Relaxed structures from a DFT study of NF3 adsorbed on bare TiN(111), ending in Ti

They can include metastable forms and reference structures, such as a clean host or a free molecule. Learned potentials proposed many of the starting structures, and made any amorphous part.

A slab (F3N37O12Ti48, net moment 4.9 μB), relaxed in r2SCAN+rVV10 with the first 48 atoms held:
100
Lattice="10.3475 0 0 -5.1737 8.9612 0 0 0 25" pbc="T T F"
O 1.725 0 5
O 6.898 0 5
O -0.862 1.494 5
O 4.311 1.494 5
O 1.725 2.987 5
O 6.898 2.987 5
O -0.862 4.481 5
O 4.311 4.481 5
O -3.449 5.974 5
O 1.725 5.974 5
O -0.862 7.468 5
O 4.311 7.468 5
Ti 3.449 0 5.95
Ti 8.623 0 5.95
Ti 0.862 1.494 5.95
Ti 6.036 1.494 5.95
Ti -1.725 2.987 5.95
Ti 3.449 2.987 5.95
Ti 0.862 4.481 5.95
Ti 6.036 4.481 5.95
Ti -1.725 5.974 5.95
Ti 3.449 5.974 5.95
Ti -4.311 7.468 5.95
Ti 0.862 7.468 5.95
N 0 0 7.17
N 5.174 0 7.17
N 2.587 1.494 7.17
N 7.761 1.494 7.17
N 0 2.987 7.17
N 5.174 2.987 7.17
N -2.587 4.481 7.17
N 2.587 4.481 7.17
N 0 5.974 7.17
N 5.174 5.974 7.17
N -2.587 7.468 7.17
N 2.587 7.468 7.17
Ti 1.725 0 8.389
Ti 6.898 0 8.389
Ti -0.862 1.494 8.389
Ti 4.311 1.494 8.389
Ti 1.725 2.987 8.389
Ti 6.898 2.987 8.389
Ti -0.862 4.481 8.389
Ti 4.311 4.481 8.389
Ti -3.449 5.974 8.389
Ti 1.725 5.974 8.389
Ti -0.862 7.468 8.389
Ti 4.311 7.468 8.389
N 3.442 0.001 9.625
N 8.621 0.003 9.625
N 0.865 1.498 9.626
N 6.034 1.495 9.627
N -1.719 2.982 9.622
N 3.45 2.989 9.625
N 0.866 4.485 9.627
N 6.039 4.482 9.627
N -1.721 5.975 9.627
N 3.457 5.982 9.625
N -4.308 7.467 9.629
N 0.865 7.471 9.626
Ti -2.575 4.466 10.849
Ti -5.173 8.959 10.83
Ti 5.154 0 10.858
Ti 2.579 1.493 10.867
Ti 7.752 1.488 10.858
Ti 0.011 2.991 10.861
Ti 5.178 2.99 10.875
Ti 2.599 4.499 10.861
Ti -0.002 5.976 10.874
Ti 5.182 5.966 10.858
Ti -2.583 7.457 10.858
Ti 2.591 7.474 10.864
N 1.745 0.011 12.097
N 6.884 0.007 12.074
N -0.868 1.513 12.076
N 4.314 1.502 12.072
N 1.732 3.006 12.075
N 6.908 2.978 12.068
N -0.85 4.472 12.069
N 4.313 4.479 12.092
N -3.444 5.972 12.114
N 1.72 5.977 12.071
N -0.855 7.471 12.091
N 4.301 7.458 12.096
Ti 8.701 0.025 13.25
Ti 6.044 1.496 13.197
Ti -1.749 3.042 13.191
Ti 3.429 2.958 13.192
Ti 0.871 4.481 13.196
Ti 6.04 4.476 13.207
Ti 3.441 5.945 13.219
Ti -1.706 5.979 13.205
Ti 0.914 7.478 13.188
Ti -1.678 8.957 13.218
Ti 0.814 1.449 13.254
Ti -4.381 7.607 13.268
N -0.019 0.036 14.391
F 5.198 5.96 14.414
F -2.577 7.445 14.415
F 0.002 0.035 15.921

A slab (F3N37O12Ti48, net moment 3.2 μB), relaxed in r2SCAN+rVV10 with the first 48 atoms held:
100
Lattice="10.3475 0 0 -5.1737 8.9612 0 0 0 25" pbc="T T F"
O 1.725 0 5
O 6.898 0 5
O -0.862 1.494 5
O 4.311 1.494 5
O 1.725 2.987 5
O 6.898 2.987 5
O -0.862 4.481 5
O 4.311 4.481 5
O -3.449 5.974 5
O 1.725 5.974 5
O -0.862 7.468 5
O 4.311 7.468 5
Ti 3.449 0 5.95
Ti 8.623 0 5.95
Ti 0.862 1.494 5.95
Ti 6.036 1.494 5.95
Ti -1.725 2.987 5.95
Ti 3.449 2.987 5.95
Ti 0.862 4.481 5.95
Ti 6.036 4.481 5.95
Ti -1.725 5.974 5.95
Ti 3.449 5.974 5.95
Ti -4.311 7.468 5.95
Ti 0.862 7.468 5.95
N 0 0 7.17
N 5.174 0 7.17
N 2.587 1.494 7.17
N 7.761 1.494 7.17
N 0 2.987 7.17
N 5.174 2.987 7.17
N -2.587 4.481 7.17
N 2.587 4.481 7.17
N 0 5.974 7.17
N 5.174 5.974 7.17
N -2.587 7.468 7.17
N 2.587 7.468 7.17
Ti 1.725 0 8.389
Ti 6.898 0 8.389
Ti -0.862 1.494 8.389
Ti 4.311 1.494 8.389
Ti 1.725 2.987 8.389
Ti 6.898 2.987 8.389
Ti -0.862 4.481 8.389
Ti 4.311 4.481 8.389
Ti -3.449 5.974 8.389
Ti 1.725 5.974 8.389
Ti -0.862 7.468 8.389
Ti 4.311 7.468 8.389
N 3.443 0.002 9.617
N 8.622 0 9.624
N 0.862 1.497 9.62
N 6.036 1.496 9.623
N -1.717 2.984 9.623
N 3.451 2.992 9.62
N 0.863 4.482 9.623
N 6.038 4.486 9.627
N -1.722 5.975 9.624
N 3.454 5.985 9.627
N -4.311 7.466 9.623
N 0.866 7.47 9.626
Ti 2.584 1.496 10.846
Ti 7.751 1.493 10.841
Ti 0.01 0.004 10.85
Ti 0.008 2.988 10.87
Ti 5.175 2.997 10.867
Ti 2.594 4.501 10.851
Ti 7.765 4.462 10.855
Ti 0.012 5.976 10.869
Ti 5.185 5.967 10.871
Ti -2.594 7.467 10.852
Ti 2.569 7.478 10.87
Ti -0.013 8.959 10.853
N 1.736 0.005 12.078
N -0.848 1.515 12.094
N 4.318 1.493 12.065
N 1.724 2.997 12.081
N 6.895 2.98 12.053
N -0.859 4.485 12.086
N 4.33 4.47 12.093
N 1.712 5.994 12.077
N 6.897 5.968 12.091
N -0.866 7.477 12.055
N 4.311 7.459 12.095
N 1.72 8.959 12.097
Ti 3.47 0.001 13.177
Ti 6.06 1.516 13.175
Ti 3.438 2.963 13.165
Ti 8.597 3.022 13.208
Ti 0.874 4.467 13.2
Ti 6.069 4.492 13.216
Ti 3.408 5.914 13.206
Ti -1.72 6.017 13.166
Ti 0.864 7.475 13.217
Ti 8.733 0.017 13.28
Ti 0.85 1.408 13.306
Ti -4.327 7.571 13.308
N -0.004 0.008 14.316
F -0.037 3.017 14.42
F 5.155 5.958 14.415
F 2.579 7.458 14.421

A slab (F3N37O12Ti48, net moment 1.9 μB), relaxed in rev-vdW-DF2 with the first 48 atoms held:
100
Lattice="10.362 0 0 -5.181 8.9737 0 0 0 25.035" pbc="T T F"
O 1.727 0 5.007
O 6.908 0 5.007
O -0.863 1.496 5.007
O 4.317 1.496 5.007
O 1.727 2.991 5.007
O 6.908 2.991 5.007
O -0.863 4.487 5.007
O 4.317 4.487 5.007
O -3.454 5.982 5.007
O 1.727 5.982 5.007
O -0.863 7.479 5.007
O 4.317 7.479 5.007
Ti 3.454 0 5.958
Ti 8.635 0 5.958
Ti 0.863 1.496 5.958
Ti 6.045 1.496 5.958
Ti -1.727 2.991 5.958
Ti 3.454 2.991 5.958
Ti 0.863 4.487 5.958
Ti 6.045 4.487 5.958
Ti -1.727 5.982 5.958
Ti 3.454 5.982 5.958
Ti -4.317 7.479 5.958
Ti 0.863 7.479 5.958
N 0 0 7.18
N 5.181 0 7.18
N 2.591 1.496 7.18
N 7.772 1.496 7.18
N 0 2.991 7.18
N 5.181 2.991 7.18
N -2.591 4.487 7.18
N 2.591 4.487 7.18
N 0 5.982 7.18
N 5.181 5.982 7.18
N -2.591 7.479 7.18
N 2.591 7.479 7.18
Ti 1.727 0 8.401
Ti 6.908 0 8.401
Ti -0.863 1.496 8.401
Ti 4.317 1.496 8.401
Ti 1.727 2.991 8.401
Ti 6.908 2.991 8.401
Ti -0.863 4.487 8.401
Ti 4.317 4.487 8.401
Ti -3.454 5.982 8.401
Ti 1.727 5.982 8.401
Ti -0.863 7.479 8.401
Ti 4.317 7.479 8.401
N 3.456 0.01 9.643
N 8.629 0.002 9.642
N 0.871 1.502 9.643
N 6.044 1.498 9.646
N -1.718 2.983 9.643
N 3.462 3.006 9.644
N 0.866 4.488 9.646
N 6.052 4.489 9.642
N -1.723 5.978 9.642
N 3.452 5.99 9.643
N -4.315 7.482 9.638
N 0.852 7.482 9.643
Ti -0.007 0.018 10.864
Ti 5.165 0.009 10.896
Ti 2.603 1.519 10.882
Ti 7.767 1.482 10.89
Ti 0.016 2.982 10.896
Ti 5.195 3.006 10.889
Ti -2.575 4.469 10.877
Ti 2.596 4.506 10.89
Ti -0.01 5.972 10.89
Ti 5.179 5.979 10.874
Ti -2.571 7.481 10.864
Ti 2.567 7.483 10.877
N 1.727 0 12.036
N -3.447 5.988 12.046
N 4.319 7.486 12.046
N 4.318 1.519 12.128
N 9.492 1.477 12.118
N 1.746 3.003 12.128
N 6.917 2.995 12.124
N -0.866 4.483 12.131
N 4.334 4.515 12.125
N 1.726 5.992 12.124
N -0.877 7.463 12.118
N 1.725 8.97 12.13
Ti 6.049 1.503 13.211
Ti -1.704 2.959 13.198
Ti 3.486 3.047 13.2
Ti 0.867 4.495 13.211
Ti 6.087 4.531 13.243
Ti -1.775 5.974 13.243
Ti 3.471 6.041 13.243
Ti 0.824 7.482 13.197
Ti 3.471 8.928 13.243
Ti 3.41 0.006 13.256
Ti 0.89 1.46 13.256
Ti -4.301 7.506 13.286
N 1.747 0.036 14.442
F 6.913 5.932 14.575
F 4.271 7.457 14.575
F 1.748 0.038 15.889

A slab (F3N37O12Ti48, net moment 2.3 μB), relaxed in vdW-DF2 with the first 48 atoms held:
100
Lattice="10.6041 0 0 -5.3021 9.1834 0 0 0 25.62" pbc="T T F"
O 1.768 0 5.124
O 7.069 0 5.124
O -0.883 1.531 5.124
O 4.418 1.531 5.124
O 1.768 3.061 5.124
O 7.069 3.061 5.124
O -0.883 4.592 5.124
O 4.418 4.592 5.124
O -3.535 6.122 5.124
O 1.768 6.122 5.124
O -0.883 7.653 5.124
O 4.418 7.653 5.124
Ti 3.534 0 6.098
Ti 8.837 0 6.098
Ti 0.883 1.531 6.098
Ti 6.186 1.531 6.098
Ti -1.768 3.061 6.098
Ti 3.534 3.061 6.098
Ti 0.883 4.592 6.098
Ti 6.186 4.592 6.098
Ti -1.768 6.122 6.098
Ti 3.534 6.122 6.098
Ti -4.418 7.653 6.098
Ti 0.883 7.653 6.098
N 0 0 7.348
N 5.302 0 7.348
N 2.651 1.531 7.348
N 7.953 1.531 7.348
N 0 3.061 7.348
N 5.302 3.061 7.348
N -2.651 4.592 7.348
N 2.651 4.592 7.348
N 0 6.122 7.348
N 5.302 6.122 7.348
N -2.651 7.653 7.348
N 2.651 7.653 7.348
Ti 1.768 0 8.597
Ti 7.069 0 8.597
Ti -0.883 1.531 8.597
Ti 4.418 1.531 8.597
Ti 1.768 3.061 8.597
Ti 7.069 3.061 8.597
Ti -0.883 4.592 8.597
Ti 4.418 4.592 8.597
Ti -3.535 6.122 8.597
Ti 1.768 6.122 8.597
Ti -0.883 7.653 8.597
Ti 4.418 7.653 8.597
N 3.535 0.008 9.865
N 8.832 0 9.864
N 0.89 1.535 9.865
N 6.185 1.532 9.867
N -1.759 3.053 9.864
N 3.542 3.075 9.867
N 0.885 4.592 9.867
N 6.192 4.595 9.865
N -1.765 6.119 9.864
N 3.534 6.13 9.865
N -4.417 7.656 9.86
N 0.873 7.656 9.864
Ti -0.006 0.017 11.121
Ti 5.283 0.012 11.145
Ti 7.947 1.512 11.14
Ti 2.664 1.553 11.137
Ti 0.02 3.05 11.146
Ti 5.32 3.076 11.137
Ti -2.635 4.573 11.128
Ti 2.654 4.615 11.137
Ti -0.013 6.108 11.14
Ti 5.301 6.12 11.136
Ti -2.633 7.656 11.121
Ti 2.627 7.657 11.128
N 1.768 0.001 12.301
N -3.529 6.126 12.322
N 4.419 7.66 12.322
N 9.71 1.512 12.394
N 4.417 1.552 12.415
N 1.787 3.071 12.415
N 7.077 3.064 12.404
N -0.886 4.586 12.412
N 4.435 4.62 12.402
N 1.766 6.13 12.404
N -0.895 7.635 12.394
N 1.763 9.179 12.412
Ti 6.189 1.538 13.518
Ti -1.741 3.021 13.499
Ti 3.577 3.135 13.501
Ti 0.888 4.598 13.518
Ti 0.835 7.656 13.499
Ti 3.494 0 13.578
Ti 0.904 1.495 13.578
Ti 6.23 4.632 13.561
Ti -1.815 6.112 13.556
Ti 3.547 6.181 13.561
Ti -4.396 7.693 13.622
Ti 3.55 9.137 13.556
N 1.8 0.057 14.756
F 7.083 6.053 14.911
F 4.352 7.63 14.91
F 1.823 0.095 16.279

A slab (F3N37O12Ti48), relaxed in rev-vdW-DF2 with the first 48 atoms held:
100
Lattice="10.362 0 0 -5.181 8.9737 0 0 0 25.035" pbc="T T F"
O 1.727 0 5.007
O 6.908 0 5.007
O -0.863 1.496 5.007
O 4.317 1.496 5.007
O 1.727 2.991 5.007
O 6.908 2.991 5.007
O -0.863 4.487 5.007
O 4.317 4.487 5.007
O -3.454 5.982 5.007
O 1.727 5.982 5.007
O -0.863 7.479 5.007
O 4.317 7.479 5.007
Ti 3.454 0 5.958
Ti 8.635 0 5.958
Ti 0.863 1.496 5.958
Ti 6.045 1.496 5.958
Ti -1.727 2.991 5.958
Ti 3.454 2.991 5.958
Ti 0.863 4.487 5.958
Ti 6.045 4.487 5.958
Ti -1.727 5.982 5.958
Ti 3.454 5.982 5.958
Ti -4.317 7.479 5.958
Ti 0.863 7.479 5.958
N 0 0 7.18
N 5.181 0 7.18
N 2.591 1.496 7.18
N 7.772 1.496 7.18
N 0 2.991 7.18
N 5.181 2.991 7.18
N -2.591 4.487 7.18
N 2.591 4.487 7.18
N 0 5.982 7.18
N 5.181 5.982 7.18
N -2.591 7.479 7.18
N 2.591 7.479 7.18
Ti 1.727 0 8.401
Ti 6.908 0 8.401
Ti -0.863 1.496 8.401
Ti 4.317 1.496 8.401
Ti 1.727 2.991 8.401
Ti 6.908 2.991 8.401
Ti -0.863 4.487 8.401
Ti 4.317 4.487 8.401
Ti -3.454 5.982 8.401
Ti 1.727 5.982 8.401
Ti -0.863 7.479 8.401
Ti 4.317 7.479 8.401
N 3.449 0.002 9.632
N 8.634 0.001 9.637
N 0.862 1.498 9.635
N 6.046 1.497 9.636
N -1.72 2.988 9.638
N 3.455 2.997 9.633
N 0.865 4.487 9.636
N 6.047 4.493 9.639
N -1.725 5.983 9.636
N 3.459 5.992 9.642
N -4.318 7.477 9.637
N 0.867 7.482 9.639
Ti 0.007 0.003 10.869
Ti 2.59 1.5 10.86
Ti 7.764 1.493 10.86
Ti 0.011 2.995 10.882
Ti 5.183 2.998 10.874
Ti 2.598 4.506 10.864
Ti 7.777 4.469 10.868
Ti 0.007 5.983 10.878
Ti 5.193 5.976 10.886
Ti -2.598 7.475 10.861
Ti 2.575 7.49 10.885
Ti -0.014 8.972 10.867
N 1.741 0.004 12.101
N 6.899 0.005 12.128
N -0.859 1.513 12.111
N 4.324 1.497 12.091
N 1.733 3 12.111
N 6.905 2.986 12.083
N -0.861 4.496 12.109
N 4.332 4.473 12.114
N -3.448 5.977 12.121
N 1.714 5.996 12.1
N -0.868 7.487 12.081
N 4.316 7.468 12.111
Ti 3.473 0.004 13.185
Ti 6.059 1.525 13.18
Ti -1.735 3.022 13.215
Ti 3.449 2.966 13.172
Ti 0.861 4.465 13.208
Ti 6.059 4.503 13.223
Ti 3.425 5.941 13.22
Ti -1.717 6.026 13.172
Ti 0.872 7.472 13.224
Ti 0.825 1.409 13.309
Ti -4.351 7.576 13.313
Ti 3.562 8.971 13.295
N -0.002 0.006 14.343
F -0.029 3.029 14.474
F 5.171 5.951 14.469
F 2.561 7.467 14.475

A slab (F3N37O12Ti48), relaxed in vdW-DF2 with the first 48 atoms held:
100
Lattice="10.6041 0 0 -5.3021 9.1834 0 0 0 25.62" pbc="T T F"
O 1.768 0 5.124
O 7.069 0 5.124
O -0.883 1.531 5.124
O 4.418 1.531 5.124
O 1.768 3.061 5.124
O 7.069 3.061 5.124
O -0.883 4.592 5.124
O 4.418 4.592 5.124
O -3.535 6.122 5.124
O 1.768 6.122 5.124
O -0.883 7.653 5.124
O 4.418 7.653 5.124
Ti 3.534 0 6.098
Ti 8.837 0 6.098
Ti 0.883 1.531 6.098
Ti 6.186 1.531 6.098
Ti -1.768 3.061 6.098
Ti 3.534 3.061 6.098
Ti 0.883 4.592 6.098
Ti 6.186 4.592 6.098
Ti -1.768 6.122 6.098
Ti 3.534 6.122 6.098
Ti -4.418 7.653 6.098
Ti 0.883 7.653 6.098
N 0 0 7.348
N 5.302 0 7.348
N 2.651 1.531 7.348
N 7.953 1.531 7.348
N 0 3.061 7.348
N 5.302 3.061 7.348
N -2.651 4.592 7.348
N 2.651 4.592 7.348
N 0 6.122 7.348
N 5.302 6.122 7.348
N -2.651 7.653 7.348
N 2.651 7.653 7.348
Ti 1.768 0 8.597
Ti 7.069 0 8.597
Ti -0.883 1.531 8.597
Ti 4.418 1.531 8.597
Ti 1.768 3.061 8.597
Ti 7.069 3.061 8.597
Ti -0.883 4.592 8.597
Ti 4.418 4.592 8.597
Ti -3.535 6.122 8.597
Ti 1.768 6.122 8.597
Ti -0.883 7.653 8.597
Ti 4.418 7.653 8.597
N 3.528 0.002 9.852
N 8.837 0 9.862
N 0.882 1.533 9.857
N 6.187 1.531 9.857
N -1.76 3.057 9.861
N 3.535 3.066 9.854
N 0.884 4.591 9.859
N 6.188 4.598 9.862
N -1.766 6.122 9.857
N 3.54 6.132 9.865
N 0.888 7.657 9.862
N 6.185 7.652 9.861
Ti 0.01 0.004 11.119
Ti 2.649 1.535 11.106
Ti 7.942 1.529 11.102
Ti 0.011 3.062 11.141
Ti 5.303 3.072 11.129
Ti 2.659 4.612 11.104
Ti 7.96 4.57 11.114
Ti 0.012 6.122 11.129
Ti 5.315 6.118 11.143
Ti -2.658 7.65 11.11
Ti 2.632 7.669 11.143
Ti -0.019 9.18 11.115
N 1.782 0.002 12.382
N 7.061 0.002 12.411
N 4.425 1.532 12.371
N -0.876 1.552 12.398
N 1.77 3.072 12.393
N 7.065 3.051 12.356
N -0.882 4.599 12.395
N 4.436 4.578 12.399
N 1.755 6.143 12.382
N 7.072 6.113 12.403
N 4.415 7.64 12.396
N -0.891 7.66 12.357
Ti 3.555 0.005 13.492
Ti 6.207 1.553 13.484
Ti 3.522 3.033 13.473
Ti 8.805 3.098 13.528
Ti 0.894 4.585 13.516
Ti 6.22 4.589 13.538
Ti 3.488 6.046 13.533
Ti -1.762 6.17 13.474
Ti 0.868 7.651 13.54
Ti 8.966 0.012 13.614
Ti 0.869 1.435 13.639
Ti -4.439 7.762 13.64
N 0.008 0.01 14.662
F -0.031 3.108 14.775
F 5.297 6.081 14.771
F 2.616 7.646 14.773
